Relaxed point defects in SrWN3 (P21/c)

Each is one defect in a periodic cell, named by the atoms that it adds and removes. Nearby atoms may have rearranged, and its site needn't be the most stable one. Unless it was free, the lattice is the bulk crystal's, which may come from another functional.

W in place of one Sr atom (N48Sr15W17, charge -5, atomic moments summing to 0.8 μB), loosely relaxed in r2SCAN:
80
Lattice="-6.0648 5.6285 7.0266 6.0648 5.6285 -7.0266 -8.285 5.6285 -7.7559" pbc="T T T"
N -2.293 9.714 -11.916
N -4.935 8.992 -11.038
W -3.408 9.964 -10.499
Sr -0.246 9.875 -10.073
N -3.691 11.868 -10.073
N -2.562 9.018 -9.064
Sr -5.948 12.687 -8.633
W -2.551 7.15 -8.513
Sr 1.306 7.107 -8.35
Sr -5.816 6.785 -8.199
N -6.015 9.411 -8.025
N -1.014 6.135 -7.91
N -8.167 16.289 -7.583
N -8.309 10.919 -7.055
N -3.616 12.27 -7.119
N -0.933 10.753 -7.013
N -3.39 7.162 -6.923
N -0.959 5.336 -6.804
N 3.517 6.901 -6.811
Sr -3.602 9.731 -6.561
W -6.848 15.434 -6.581
W -6.952 9.641 -6.53
W 0.617 9.826 -6.407
N -6.69 13.454 -6.298
N -7.883 7.951 -6.063
N 0.524 7.951 -5.908
N -5.884 5.536 -5.562
N -5.743 10.7 -5.365
N 1.677 5.087 -4.991
Sr -8.957 12.434 -4.991
W -5.636 12.589 -5.047
W -6.34 7.278 -4.858
Sr -1.686 7.031 -4.795
W 1.629 6.968 -4.646
N -4.034 13.657 -4.601
N -1.76 9.689 -4.347
N -1.393 4.201 -4.228
W -8.971 7.804 -4.243
N -4.647 7.996 -4.222
N -8.984 9.742 -4.25
N 3.18 7.972 -3.946
N -3.943 3.23 -3.502
N -11.455 8.748 -3.537
N -6.538 12.754 -3.471
N -4.264 8.875 -3.305
N 0.604 7.004 -3.189
N -7.233 7.566 -3.181
Sr -6.697 10.132 -2.884
W -2.463 4.206 -2.8
W -2.688 9.82 -2.814
Sr 0.64 9.928 -2.775
Sr 0.863 4.117 -2.635
N -9.767 11.761 -2.563
N -2.659 11.767 -2.565
N -2.704 6.113 -2.51
W -10.079 9.719 -2.464
N -1.536 8.876 -1.573
N -1.36 3.269 -1.505
W -8.662 7.126 -1.533
Sr -4.914 7.221 -1.411
W -1.537 1.353 -1.252
N -8.701 9.069 -1.279
N -7.107 5.948 -1.07
W -1.669 6.99 -1.123
N -11.54 9.793 -1.026
N -4.445 4.186 -0.859
N -4.558 9.991 -0.736
N -0.163 6.048 -0.418
N -2.78 6.989 0.261
W -5.548 9.871 0.744
Sr -9.579 10.02 0.816
Sr -2.214 9.838 0.869
Sr -2.163 3.837 0.981
N -5.702 7.936 0.974
N -4.369 5.11 1.939
Sr -7.826 6.828 2.031
W -4.493 7.047 2.202
N -2.965 8.098 2.755
N -5.491 7.1 3.681
N -6.082 5.909 6.193

W in place of one N atom (N47Sr16W17, charge +1), loosely relaxed in r2SCAN:
80
Lattice="-6.0648 5.6285 7.0266 6.0648 5.6285 -7.0266 -8.285 5.6285 -7.7559" pbc="T T T"
N -2.44 9.797 -11.753
N -5.043 8.862 -10.736
W -3.47 9.834 -10.283
Sr -0.229 10.007 -9.924
N -3.659 11.691 -9.85
N -2.419 9.039 -8.917
Sr -5.831 12.681 -8.668
Sr -5.885 7.258 -8.562
W -2.518 7.13 -8.528
Sr 1.306 7.087 -8.196
N -5.663 9.885 -8.066
N -8.125 10.949 -7.296
N -8.28 16.473 -7.23
N -3.517 7.151 -7.059
N -3.506 12.49 -7.089
N -1.092 5.231 -6.829
N 3.618 7.127 -6.784
N -0.906 10.947 -6.807
W -6.714 9.887 -6.632
Sr -3.412 9.833 -6.547
W -6.804 15.493 -6.498
N -6.923 7.997 -6.251
N -6.81 13.601 -6.269
W 0.531 9.866 -6.176
N 0.331 7.973 -5.852
N -5.628 5.24 -5.297
Sr -9.122 6.977 -5.297
N -5.668 10.782 -5.291
Sr -9.088 12.455 -5.218
N -9.379 9.708 -5.099
N 1.5 5.161 -4.905
Sr -1.987 7.007 -4.866
W -5.893 7.102 -4.889
W -5.791 12.664 -4.921
W 1.232 6.992 -4.476
N -1.453 4.154 -4.445
N -4.234 13.613 -4.428
N -4.379 8.078 -4.348
N -1.717 9.793 -4.306
N 2.804 7.667 -3.753
N -6.796 12.73 -3.457
N -3.978 3.189 -3.391
N -6.912 7.167 -3.413
N -4.256 8.904 -3.275
N 0.06 7.065 -3.099
W -2.436 4.179 -2.964
Sr -6.738 9.968 -2.933
W -2.684 9.875 -2.811
N -9.725 11.866 -2.734
Sr 0.844 4.282 -2.573
N -2.676 6.027 -2.438
Sr 0.506 9.997 -2.397
N -2.683 11.763 -2.434
W -10.339 10.097 -2.346
N -8.882 8.917 -1.862
N -1.313 3.269 -1.722
W -8.627 7.016 -1.575
N -1.597 8.973 -1.538
W -1.455 7.041 -1.331
W -1.476 1.403 -1.241
Sr -4.739 7.24 -1.233
N -11.748 9.972 -1.003
N -7.03 6.075 -0.904
N -7.137 11.635 -0.919
N 0.091 6.025 -0.704
N -4.605 4.235 -0.648
N -4.662 9.921 -0.605
N -2.317 6.975 0.246
Sr -2.204 4.339 0.309
Sr -9.521 9.67 0.69
Sr -2.366 9.676 0.852
W -5.678 9.834 0.854
N -5.626 7.896 1.188
N -4.247 5.015 2.22
Sr -7.888 6.884 2.181
W -4.6 6.981 2.511
N -3.136 8.042 3.02
W -2.794 3.886 3.229
N -5.674 6.98 3.921
N -6.051 6.035 6.461

W in place of one N atom (N47Sr16W17, charge +3), loosely relaxed in r2SCAN:
80
Lattice="-6.0648 5.6285 7.0266 6.0648 5.6285 -7.0266 -8.285 5.6285 -7.7559" pbc="T T T"
N -2.917 9.81 -11.63
N -5.289 8.811 -10.588
W -3.745 9.851 -10.058
Sr -0.456 9.949 -10.147
N -3.72 11.765 -9.738
N -2.489 9.023 -8.873
Sr -5.895 7.201 -8.612
Sr -5.831 12.632 -8.604
W -2.535 7.14 -8.455
Sr 1.293 7.152 -8.225
N -5.432 9.839 -8.096
N -7.965 16.417 -7.435
N -7.922 10.999 -7.296
N -3.517 7.1 -6.987
N -3.395 12.632 -7.044
N -0.935 5.271 -6.86
N -0.789 10.924 -6.889
W -6.492 15.491 -6.799
W -6.523 9.917 -6.687
N 3.646 7.031 -6.613
Sr -3.27 9.85 -6.479
N -6.987 8.075 -6.282
W 0.652 9.854 -6.306
N -6.831 13.694 -6.315
N 0.338 8.014 -5.851
N -5.551 5.232 -5.495
N -5.499 10.83 -5.34
Sr -9.167 6.949 -5.126
Sr -9.099 12.597 -5.113
W -5.891 7.111 -5.01
W -5.789 12.702 -4.992
N 1.572 5.149 -4.95
Sr -2.092 6.973 -4.77
N -9.525 9.961 -4.592
W 1.141 6.941 -4.506
N -4.45 8.118 -4.368
N -4.306 13.695 -4.414
N -1.721 4.167 -4.295
N -1.826 9.808 -4.214
N -6.941 7.021 -3.576
N -6.837 12.706 -3.559
N 2.525 7.732 -3.439
N -4.175 3.178 -3.288
N -0.077 6.849 -3.22
N -4.289 8.831 -3.241
Sr -6.543 10.048 -2.989
W -2.645 4.18 -2.784
Sr 0.631 4.235 -2.684
W -2.756 9.848 -2.697
N -9.769 11.899 -2.667
W -9.957 10.034 -2.631
Sr 0.393 10.023 -2.514
N -2.751 6.064 -2.343
N -2.71 11.751 -2.342
N -8.609 8.978 -1.878
N -1.429 3.226 -1.638
W -8.572 7.022 -1.555
N -1.582 8.923 -1.506
N -11.407 9.77 -1.257
W -1.509 7.01 -1.23
Sr -4.787 7.163 -1.243
W -1.534 1.376 -1.13
N -7.054 5.968 -1.005
N -7.107 11.686 -0.928
N -4.387 4.173 -0.71
N 0.065 5.991 -0.707
N -4.472 9.895 -0.708
N -2.339 6.97 0.356
Sr -1.946 4.31 0.467
Sr -9.303 9.687 0.629
W -5.521 9.859 0.725
Sr -2.226 9.72 0.898
N -5.694 7.968 1.105
N -4.239 5.07 2.103
Sr -7.927 6.933 2.287
W -4.621 7.038 2.404
W -3.082 3.809 3.101
N -3.222 8.093 3.062
N -5.713 6.971 3.788
N -6.034 6.04 6.386

W in place of one N atom (N47Sr16W17, charge +5), loosely relaxed in r2SCAN:
80
Lattice="-6.0648 5.6285 7.0266 6.0648 5.6285 -7.0266 -8.285 5.6285 -7.7559" pbc="T T T"
N -2.38 9.875 -11.679
N -4.895 8.862 -10.872
W -3.492 9.862 -10.17
Sr -0.188 10.024 -9.829
N -3.698 11.705 -9.811
N -2.407 9.066 -8.862
Sr -5.9 12.659 -8.578
Sr -5.871 7.09 -8.483
W -2.539 7.152 -8.507
Sr 1.287 7.109 -8.217
N -5.659 9.838 -8.102
N -1.126 6.043 -7.899
N -8.068 16.45 -7.324
N -8.136 10.925 -7.228
N -3.569 7.123 -7.069
N -3.588 12.608 -7.116
N -1.134 5.265 -6.813
N -1 10.969 -6.779
N 3.612 7.141 -6.717
W -6.683 9.869 -6.645
Sr -3.435 9.835 -6.485
N -6.77 13.656 -6.304
N -6.954 8.001 -6.211
W 0.412 9.84 -6.185
W -7.14 15.503 -6.065
N 0.335 7.945 -5.83
N -5.701 5.182 -5.314
N -5.651 10.8 -5.331
Sr -9.117 7.052 -5.199
Sr -9.063 12.47 -5.233
N 1.503 5.12 -4.933
Sr -1.998 6.975 -4.855
W -5.854 7.115 -4.909
N -9.534 9.789 -4.913
W -5.771 12.687 -4.938
N -1.44 4.164 -4.474
W 1.212 6.934 -4.508
N -4.345 8.116 -4.416
N -4.212 13.611 -4.436
N -1.545 9.826 -4.269
N 2.787 7.709 -3.688
N -6.763 12.76 -3.47
N -3.963 3.172 -3.394
N -6.83 7.133 -3.43
N -4.128 8.878 -3.338
N 0.122 6.937 -3.104
W -2.418 4.167 -2.995
Sr -6.506 10.02 -2.881
W -2.588 9.857 -2.825
N -9.745 11.883 -2.744
Sr 0.861 4.23 -2.566
W -10.104 10.065 -2.548
N -2.686 5.993 -2.408
N -2.678 11.728 -2.38
Sr 0.556 9.953 -2.327
N -8.702 8.966 -1.938
N -1.315 3.213 -1.757
W -8.645 7.051 -1.536
N -1.537 8.953 -1.516
N -11.462 9.946 -1.399
W -1.514 7.029 -1.265
W -1.504 1.388 -1.191
Sr -4.783 7.238 -1.243
N -7.121 6.085 -0.856
N -4.719 4.24 -0.644
N -0.019 5.984 -0.631
N -4.753 9.912 -0.647
Sr -2.238 4.378 0.167
N -2.448 7 0.264
Sr -9.62 9.673 0.634
Sr -2.452 9.738 0.785
W -5.728 9.83 0.846
N -5.648 7.904 1.184
N -4.308 5.023 2.122
Sr -7.869 6.926 2.244
W -4.573 7.01 2.457
W -2.999 3.847 2.957
N -3.104 8.074 2.966
N -5.583 6.95 3.903
N -6.071 5.998 6.464

W in place of one N atom (N47Sr16W17, charge -1), loosely relaxed in r2SCAN:
80
Lattice="-6.0648 5.6285 7.0266 6.0648 5.6285 -7.0266 -8.285 5.6285 -7.7559" pbc="T T T"
N -2.227 10.864 -14.235
N -2.394 9.773 -11.762
N -5.033 8.905 -10.724
W -3.415 9.814 -10.275
Sr -0.206 10.037 -9.885
N -3.567 11.64 -9.8
N -2.365 9.006 -8.919
Sr -5.777 12.675 -8.698
W -2.532 7.095 -8.555
Sr -5.889 7.249 -8.575
Sr 1.279 7.096 -8.16
N -5.592 9.87 -8.073
N -8.08 10.935 -7.334
N -3.522 7.136 -7.078
N -3.477 12.499 -7.057
N 3.633 7.146 -6.761
W -6.667 9.885 -6.658
N -0.861 10.942 -6.735
Sr -3.338 9.814 -6.567
W -6.828 15.471 -6.48
N -6.925 8.009 -6.252
N -6.814 13.573 -6.289
W 0.588 9.778 -6.127
N 0.145 7.905 -5.961
N -5.612 5.247 -5.292
N -5.643 10.774 -5.294
Sr -9.148 6.998 -5.238
Sr -9.13 12.38 -5.214
N -9.554 9.603 -5.147
N 1.465 5.288 -5.014
Sr -1.995 6.976 -4.885
W -5.888 7.094 -4.895
W -5.799 12.657 -4.93
W 1.202 7.17 -4.474
N -1.48 4.18 -4.444
N -4.246 13.618 -4.423
N -4.362 8.06 -4.349
N -1.796 9.804 -4.279
N 2.824 7.477 -3.516
N -6.83 12.7 -3.485
N -3.991 3.192 -3.377
N -6.878 7.166 -3.395
N -4.28 8.869 -3.256
N 0 7.213 -3.109
W -2.445 4.186 -2.948
Sr -6.724 9.941 -2.922
W -2.738 9.892 -2.774
N -9.764 11.831 -2.759
Sr 0.859 4.342 -2.678
N -2.665 6.034 -2.408
Sr 0.461 10.05 -2.422
W -10.391 10.069 -2.358
N -2.693 11.791 -2.415
N -8.899 8.896 -1.922
N -1.292 3.294 -1.73
W -8.579 7.018 -1.537
N -1.621 9.008 -1.517
W -1.419 7.073 -1.349
W -1.475 1.427 -1.228
Sr -4.718 7.224 -1.174
N -11.747 9.969 -1.005
N -7.17 11.593 -0.978
N -6.991 6.075 -0.845
N 0.128 6.022 -0.743
N -4.643 9.927 -0.676
N 0.008 0.423 -0.551
N -4.564 4.175 -0.618
N -7.188 10.81 0.143
Sr -2.193 4.363 0.306
N -2.245 6.999 0.257
Sr -9.555 9.666 0.653
W -5.651 9.877 0.807
Sr -2.359 9.708 0.873
N -5.604 7.952 1.194
N -4.213 5.127 2.199
Sr -7.875 6.886 2.187
W -4.584 7.025 2.518
N -3.115 8.082 3.019
W -2.962 3.756 3.202
N -5.669 7.002 3.938

W in place of one N atom (N47Sr16W17, charge -3), loosely relaxed in r2SCAN:
80
Lattice="-6.0648 5.6285 7.0266 6.0648 5.6285 -7.0266 -8.285 5.6285 -7.7559" pbc="T T T"
N -2.099 10.92 -14.272
N -2.774 9.795 -11.611
N -5.281 8.847 -10.744
Sr -0.442 9.884 -10.332
W -3.758 9.807 -10.126
N -3.901 11.665 -9.714
N -2.702 8.759 -8.901
Sr -6.391 7.401 -8.741
Sr -6.114 12.544 -8.715
W -2.874 6.898 -8.417
Sr 1.055 7.246 -8.325
N -6.284 9.953 -8.161
N -3.712 6.998 -6.86
N -1.064 10.732 -6.889
N -8.448 11.021 -6.924
N -3.637 12.623 -6.912
W -6.546 15.526 -6.949
N -0.925 5.352 -6.833
N 3.248 7.093 -6.533
Sr -3.427 9.699 -6.472
W -6.904 9.88 -6.454
N -6.619 13.62 -6.449
N -6.76 7.931 -6.284
W 0.516 9.853 -6.334
N 0.334 7.998 -5.88
N -5.409 5.114 -5.641
N -5.515 10.784 -5.489
W -5.546 6.968 -5.175
W -5.536 12.718 -5.201
N 1.618 5.157 -5.059
Sr -8.868 6.918 -5.033
Sr -8.862 12.599 -4.932
Sr -1.746 6.941 -4.654
W 1.595 7.088 -4.681
N -8.264 9.709 -4.636
N -4.077 8.053 -4.476
N -4.061 13.731 -4.468
N -1.652 4.25 -4.097
N -1.75 9.874 -4.122
N 3.05 8.162 -3.96
N -6.494 6.8 -3.67
N -6.527 12.757 -3.683
N -11.034 8.899 -3.609
N -4.11 3.203 -3.31
N -4.108 8.758 -3.305
N 0.601 7.048 -3.187
Sr -6.144 10.194 -3.054
W -9.061 9.499 -2.94
Sr 0.482 9.929 -2.801
Sr 0.618 4.359 -2.723
N -10.059 11.55 -2.676
W -2.657 4.235 -2.621
W -2.714 9.857 -2.608
N -2.823 6.143 -2.332
N -2.872 11.794 -2.327
W -11.267 10.109 -2
N -7.877 8.696 -1.67
N -1.481 3.319 -1.379
W -8.775 6.968 -1.427
Sr -5.149 7.159 -1.398
N -1.529 8.931 -1.401
W -1.81 1.44 -0.994
N -7.373 5.778 -1.009
W -1.825 7.058 -0.971
N -7.304 11.674 -0.926
N -4.545 4.231 -0.783
N -4.495 9.91 -0.84
N -0.325 0.446 -0.497
N -0.35 6.107 -0.311
N -2.934 7.093 0.424
Sr -9.239 9.643 0.621
W -5.496 9.906 0.64
N -5.807 8.032 1.03
Sr -2.217 9.797 0.983
Sr -2.337 4.137 1.051
N -4.525 5.182 2.002
W -4.584 7.111 2.236
Sr -7.862 6.89 2.337
N -3.062 8.085 2.897
N -5.556 7.179 3.735

W in place of one N atom (N47Sr16W17, charge +2, atomic moments summing to 0.8 μB), loosely relaxed in r2SCAN:
80
Lattice="-6.0648 5.6285 7.0266 6.0648 5.6285 -7.0266 -8.285 5.6285 -7.7559" pbc="T T T"
N -2.413 9.813 -11.759
N -5.011 8.856 -10.748
W -3.453 9.839 -10.29
Sr -0.213 10.001 -9.915
N -3.651 11.694 -9.847
N -2.409 9.038 -8.921
Sr -5.879 7.264 -8.571
Sr -5.829 12.635 -8.629
W -2.514 7.135 -8.521
Sr 1.311 7.096 -8.194
N -5.662 9.88 -8.065
N -8.123 10.95 -7.284
N -8.248 16.45 -7.27
N -3.53 7.147 -7.066
N -3.51 12.51 -7.101
N -1.1 5.244 -6.813
N 3.626 7.133 -6.767
N -0.92 10.951 -6.813
Sr -3.414 9.84 -6.551
W -6.71 9.887 -6.632
W -6.806 15.496 -6.476
N -6.946 8 -6.25
N -6.808 13.608 -6.263
W 0.512 9.861 -6.183
N 0.328 7.968 -5.851
N -5.636 5.227 -5.312
Sr -9.128 6.962 -5.292
N -5.671 10.782 -5.286
Sr -9.091 12.467 -5.219
N -9.442 9.73 -5.065
N 1.505 5.16 -4.915
Sr -1.999 7.01 -4.868
W -5.894 7.114 -4.902
W -5.789 12.662 -4.911
W 1.215 6.985 -4.479
N -1.438 4.153 -4.444
N -4.39 8.099 -4.368
N -4.228 13.605 -4.426
N -1.701 9.803 -4.306
N 2.783 7.66 -3.706
N -3.968 3.185 -3.397
N -6.902 7.164 -3.426
N -6.791 12.734 -3.449
N -4.248 8.903 -3.288
N 0.039 7.029 -3.117
W -2.43 4.176 -2.969
Sr -6.689 9.982 -2.887
W -2.679 9.878 -2.819
N -9.706 11.845 -2.733
Sr 0.849 4.269 -2.583
N -2.687 6.021 -2.438
Sr 0.492 10 -2.401
N -2.673 11.76 -2.423
W -10.33 10.097 -2.341
N -8.872 8.948 -1.858
N -1.312 3.268 -1.72
W -8.623 7.028 -1.577
N -1.6 8.965 -1.549
W -1.466 7.033 -1.328
W -1.475 1.407 -1.231
Sr -4.745 7.238 -1.23
N -11.72 9.968 -1.025
N -7.043 6.076 -0.908
N -7.137 11.659 -0.892
N 0.072 6.013 -0.698
N -4.618 4.229 -0.649
N -4.685 9.922 -0.618
N -2.335 6.98 0.244
Sr -2.216 4.353 0.294
Sr -9.492 9.657 0.709
Sr -2.376 9.681 0.837
W -5.684 9.834 0.854
N -5.621 7.898 1.19
N -4.27 5.01 2.211
Sr -7.879 6.889 2.189
W -4.593 6.984 2.508
N -3.126 8.042 3.015
W -2.847 3.861 3.2
N -5.663 6.984 3.92
N -6.04 6.037 6.45

W in place of one N atom (N47Sr16W17, charge +4, atomic moments summing to 0.8 μB), loosely relaxed in r2SCAN:
80
Lattice="-6.0648 5.6285 7.0266 6.0648 5.6285 -7.0266 -8.285 5.6285 -7.7559" pbc="T T T"
N -2.294 9.883 -11.755
N -4.881 8.907 -10.905
W -3.42 9.863 -10.272
Sr -0.157 10.011 -9.848
N -3.656 11.691 -9.84
N -2.394 9.056 -8.927
Sr -5.851 12.636 -8.607
Sr -5.859 7.144 -8.468
W -2.52 7.146 -8.534
Sr 1.302 7.094 -8.172
N -5.695 9.832 -8.081
N -1.101 6.038 -7.906
N -8.05 16.478 -7.365
N -8.144 10.94 -7.253
N -3.534 7.17 -7.084
N -3.522 12.562 -7.127
N -1.142 5.264 -6.803
N 3.636 7.108 -6.752
N -0.989 10.95 -6.786
W -6.717 9.877 -6.628
Sr -3.44 9.845 -6.548
N -6.768 13.629 -6.311
N -6.971 8.003 -6.198
W -7.031 15.514 -6.182
W 0.433 9.844 -6.149
N 0.322 7.941 -5.83
N -5.66 5.206 -5.317
Sr -9.149 7.037 -5.251
N -5.662 10.794 -5.315
Sr -9.095 12.461 -5.228
N -9.521 9.76 -5.007
N 1.491 5.128 -4.919
Sr -2.014 6.996 -4.872
W -5.88 7.122 -4.888
W -5.8 12.674 -4.924
N -1.427 4.159 -4.47
W 1.188 6.947 -4.479
N -4.384 8.123 -4.401
N -4.242 13.597 -4.417
N -1.556 9.826 -4.294
N 2.754 7.67 -3.687
N -6.818 12.741 -3.47
N -3.952 3.183 -3.409
N -6.854 7.139 -3.399
N -4.146 8.901 -3.337
N 0.045 6.974 -3.102
W -2.416 4.175 -2.993
Sr -6.558 10.008 -2.86
W -2.6 9.873 -2.848
N -9.748 11.877 -2.733
Sr 0.869 4.228 -2.565
N -2.703 6.002 -2.423
Sr 0.526 9.954 -2.359
W -10.197 10.07 -2.407
N -2.68 11.749 -2.419
N -8.748 8.965 -1.909
N -1.329 3.25 -1.731
W -8.603 7.038 -1.571
N -1.564 8.966 -1.536
W -1.485 7.027 -1.31
W -1.49 1.402 -1.236
Sr -4.76 7.245 -1.218
N -11.532 9.945 -1.189
N -7.075 6.061 -0.882
N 0.026 5.989 -0.669
N -4.698 4.226 -0.612
N -4.763 9.909 -0.619
Sr -2.259 4.374 0.23
N -2.38 7.003 0.244
Sr -9.555 9.637 0.679
Sr -2.455 9.71 0.788
W -5.739 9.828 0.871
N -5.643 7.889 1.206
N -4.313 5.017 2.193
Sr -7.888 6.904 2.201
W -4.613 6.997 2.516
N -3.14 8.054 2.999
W -2.949 3.848 3.089
N -5.67 6.98 3.935
N -6.043 6.031 6.419

W in place of one N atom (N47Sr16W17, charge -2, atomic moments summing to 0.8 μB), loosely relaxed in r2SCAN:
80
Lattice="-6.0648 5.6285 7.0266 6.0648 5.6285 -7.0266 -8.285 5.6285 -7.7559" pbc="T T T"
N -2.132 10.911 -14.262
N -2.8 9.767 -11.613
N -5.276 8.811 -10.716
Sr -0.44 9.886 -10.321
W -3.758 9.795 -10.116
N -3.879 11.676 -9.738
N -2.651 8.804 -8.902
Sr -6.375 7.379 -8.736
Sr -6.085 12.578 -8.709
W -2.799 6.951 -8.384
Sr 1.071 7.277 -8.317
N -6.1 9.965 -8.165
N -1.188 6.054 -7.925
N -8.381 10.994 -7.028
N -3.644 12.629 -6.965
N -1.067 10.76 -6.851
W -6.581 15.524 -6.946
N -0.929 5.324 -6.811
N -3.645 7.042 -6.831
N 3.259 7.096 -6.536
Sr -3.429 9.708 -6.459
W -6.838 9.903 -6.521
N -6.656 13.614 -6.432
N -6.81 7.967 -6.279
W 0.513 9.858 -6.325
N 0.364 8.004 -5.858
N -5.417 5.157 -5.681
N -5.514 10.797 -5.461
W -5.595 6.99 -5.16
W -5.563 12.731 -5.183
Sr -8.9 6.849 -5.074
N 1.642 5.152 -5.003
Sr -8.873 12.581 -4.971
Sr -1.774 6.954 -4.673
N -8.318 9.804 -4.684
W 1.576 7.076 -4.639
N -4.08 13.751 -4.492
N -4.135 8.058 -4.447
N -1.625 4.236 -4.117
N -1.789 9.862 -4.136
N 3.047 8.092 -3.915
N -6.562 6.799 -3.673
N -6.55 12.766 -3.669
N -11.057 8.878 -3.576
N -4.096 3.223 -3.332
N -4.146 8.764 -3.282
N 0.551 7.057 -3.18
W -9.099 9.547 -3.052
Sr -6.165 10.223 -3.027
Sr 0.418 9.969 -2.789
Sr 0.615 4.368 -2.678
W -2.637 4.24 -2.649
W -2.734 9.857 -2.615
N -9.936 11.444 -2.512
N -2.82 6.144 -2.35
N -2.887 11.79 -2.325
W -11.38 10.097 -1.999
N -7.966 8.703 -1.794
N -1.489 3.314 -1.383
W -8.76 6.939 -1.45
Sr -5.107 7.148 -1.395
N -1.55 8.922 -1.418
W -1.805 1.435 -0.999
N -7.358 5.792 -0.979
W -1.785 7.041 -1.008
N -4.564 4.247 -0.779
N -4.493 9.921 -0.785
N -0.327 0.433 -0.503
N -0.279 6.066 -0.422
N -2.841 7.049 0.423
Sr -9.291 9.667 0.59
W -5.492 9.907 0.692
N -5.772 8.015 1.028
Sr -2.228 9.76 0.97
Sr -2.306 4.131 1.054
N -4.512 5.166 1.999
Sr -7.872 6.902 2.339
W -4.585 7.089 2.263
N -3.068 8.051 2.927
N -5.581 7.162 3.738

N in place of one Sr atom (N49Sr15W16, charge +1), loosely relaxed in r2SCAN:
80
Lattice="-6.0648 5.6285 7.0266 6.0648 5.6285 -7.0266 -8.285 5.6285 -7.7559" pbc="T T T"
N -2.309 11.233 -14.27
N -2.56 9.701 -11.919
N -5.149 8.915 -10.773
W -3.548 9.858 -10.411
Sr -0.315 9.957 -9.835
N -3.704 11.661 -9.826
N -2.582 8.933 -9.063
W -2.571 7.016 -8.664
Sr -5.825 7.161 -8.5
Sr -5.876 12.738 -8.501
Sr 1.312 7.131 -8.187
N -5.898 9.921 -8.007
N -3.532 7.018 -7.153
N -3.544 12.657 -7.169
N -8.315 10.909 -7.139
N -1.144 5.258 -6.823
N 4.178 6.838 -6.776
N -1.085 10.819 -6.825
Sr -3.526 9.75 -6.692
W -6.809 9.891 -6.463
W -6.932 15.506 -6.349
W 0.42 9.837 -6.159
N -6.828 13.591 -6.161
N -6.831 7.987 -6.144
N 4.851 6.099 -5.96
N 0.276 7.924 -5.845
N -5.567 10.832 -5.297
N -5.741 5.153 -5.238
Sr -9.095 12.525 -5.226
N 1.487 5.16 -4.899
Sr -1.968 6.953 -4.863
W -5.866 7.079 -4.813
W -5.793 12.686 -4.849
N -8.477 9.945 -4.686
W 1.273 7.045 -4.467
N -4.296 8.083 -4.419
N -4.264 13.706 -4.411
N -1.531 4.165 -4.291
N -1.457 9.813 -4.247
N 2.753 8.041 -3.988
N -11.104 8.845 -3.786
N -6.78 12.706 -3.358
N -4.064 3.246 -3.333
N -6.721 7.146 -3.26
N -3.979 8.814 -3.324
W -9.573 9.813 -3.288
N 0.225 7.059 -3.012
Sr -6.342 9.956 -2.873
W -2.545 4.249 -2.834
W -2.482 9.832 -2.799
N -9.83 11.68 -2.796
Sr 0.77 4.385 -2.462
Sr 0.837 9.851 -2.518
N -2.646 11.788 -2.475
N -2.701 6.12 -2.434
N -8.575 8.95 -1.931
W -1.236 1.47 -1.661
W -8.618 7.012 -1.637
N -1.521 3.326 -1.466
N -1.432 8.988 -1.444
W -1.507 7.036 -1.199
Sr -4.793 7.118 -1.166
N -7.148 5.97 -0.923
N -12.144 9.911 -0.904
N -7.151 11.637 -0.932
N -4.641 4.216 -0.598
N -4.717 9.93 -0.589
N -0.019 6.019 -0.531
N -2.473 7.01 0.301
Sr -9.649 9.773 0.369
W -5.73 9.882 0.878
Sr -2.216 3.855 1.035
Sr -2.533 9.575 0.981
N -5.768 7.931 1.178
Sr -8.048 6.902 2.03
N -4.492 5.201 2.109
W -4.767 7.038 2.5
N -3.292 7.972 3.126
N -5.917 7.082 3.953
N -5.928 6.05 6.285

N in place of one Sr atom (N49Sr15W16, charge -1), loosely relaxed in r2SCAN:
80
Lattice="-6.0648 5.6285 7.0266 6.0648 5.6285 -7.0266 -8.285 5.6285 -7.7559" pbc="T T T"
N -2.254 11.212 -14.196
N -2.549 9.687 -11.828
N -5.154 8.881 -10.746
W -3.565 9.842 -10.357
Sr -0.334 9.965 -9.873
N -3.715 11.668 -9.8
N -2.574 8.933 -8.998
W -2.579 7.014 -8.653
Sr -5.834 7.172 -8.49
Sr -5.865 12.749 -8.516
Sr 1.323 7.134 -8.231
N -5.852 9.934 -8.015
N -8.309 10.893 -7.172
N -3.531 6.993 -7.137
N -3.522 12.653 -7.143
N -1.137 5.257 -6.824
N 4.221 6.804 -6.763
N -1.076 10.836 -6.828
Sr -3.505 9.752 -6.648
W -6.793 9.902 -6.487
W -6.925 15.487 -6.41
N -6.849 8.016 -6.168
W 0.431 9.849 -6.162
N -6.865 13.557 -6.167
N 0.301 7.922 -5.864
N 4.9 6.14 -5.843
N -5.737 5.174 -5.252
N -5.57 10.825 -5.289
Sr -9.125 12.532 -5.251
N 1.497 5.157 -4.91
Sr -1.964 6.958 -4.857
W -5.81 12.685 -4.855
W -5.903 7.076 -4.824
N -8.51 9.953 -4.68
W 1.283 7.041 -4.48
N -4.317 8.06 -4.433
N -4.284 13.713 -4.416
N -1.573 4.193 -4.32
N -1.455 9.8 -4.309
N 2.768 8.032 -3.997
N -11.128 8.845 -3.776
N -4.015 8.831 -3.351
N -6.792 12.705 -3.358
N -4.086 3.241 -3.319
N -6.756 7.161 -3.265
W -9.599 9.824 -3.278
N 0.235 7.062 -3.026
W -2.493 9.848 -2.855
Sr -6.36 9.956 -2.883
W -2.559 4.262 -2.833
N -9.847 11.696 -2.799
Sr 0.75 4.348 -2.472
Sr 0.806 9.897 -2.525
N -2.699 11.739 -2.471
N -2.7 6.143 -2.438
N -8.597 8.959 -1.924
W -8.619 7.016 -1.63
W -1.254 1.441 -1.547
N -1.536 3.349 -1.505
N -1.444 8.985 -1.494
W -1.498 7.049 -1.209
Sr -4.784 7.13 -1.163
N -7.136 5.977 -0.933
N -12.075 9.862 -0.922
N -7.149 11.636 -0.936
N -4.644 4.234 -0.614
N 0.001 6.023 -0.557
N -4.729 9.898 -0.599
N -2.464 7.023 0.289
Sr -9.642 9.769 0.418
Sr -2.469 9.647 0.923
W -5.727 9.868 0.878
Sr -2.184 3.801 1.005
N -5.794 7.931 1.192
N -4.488 5.187 2.111
Sr -8.045 6.897 2.094
W -4.775 7.04 2.518
N -3.255 8.02 3.036
N -5.87 7.048 3.98
N -5.907 6.036 6.334
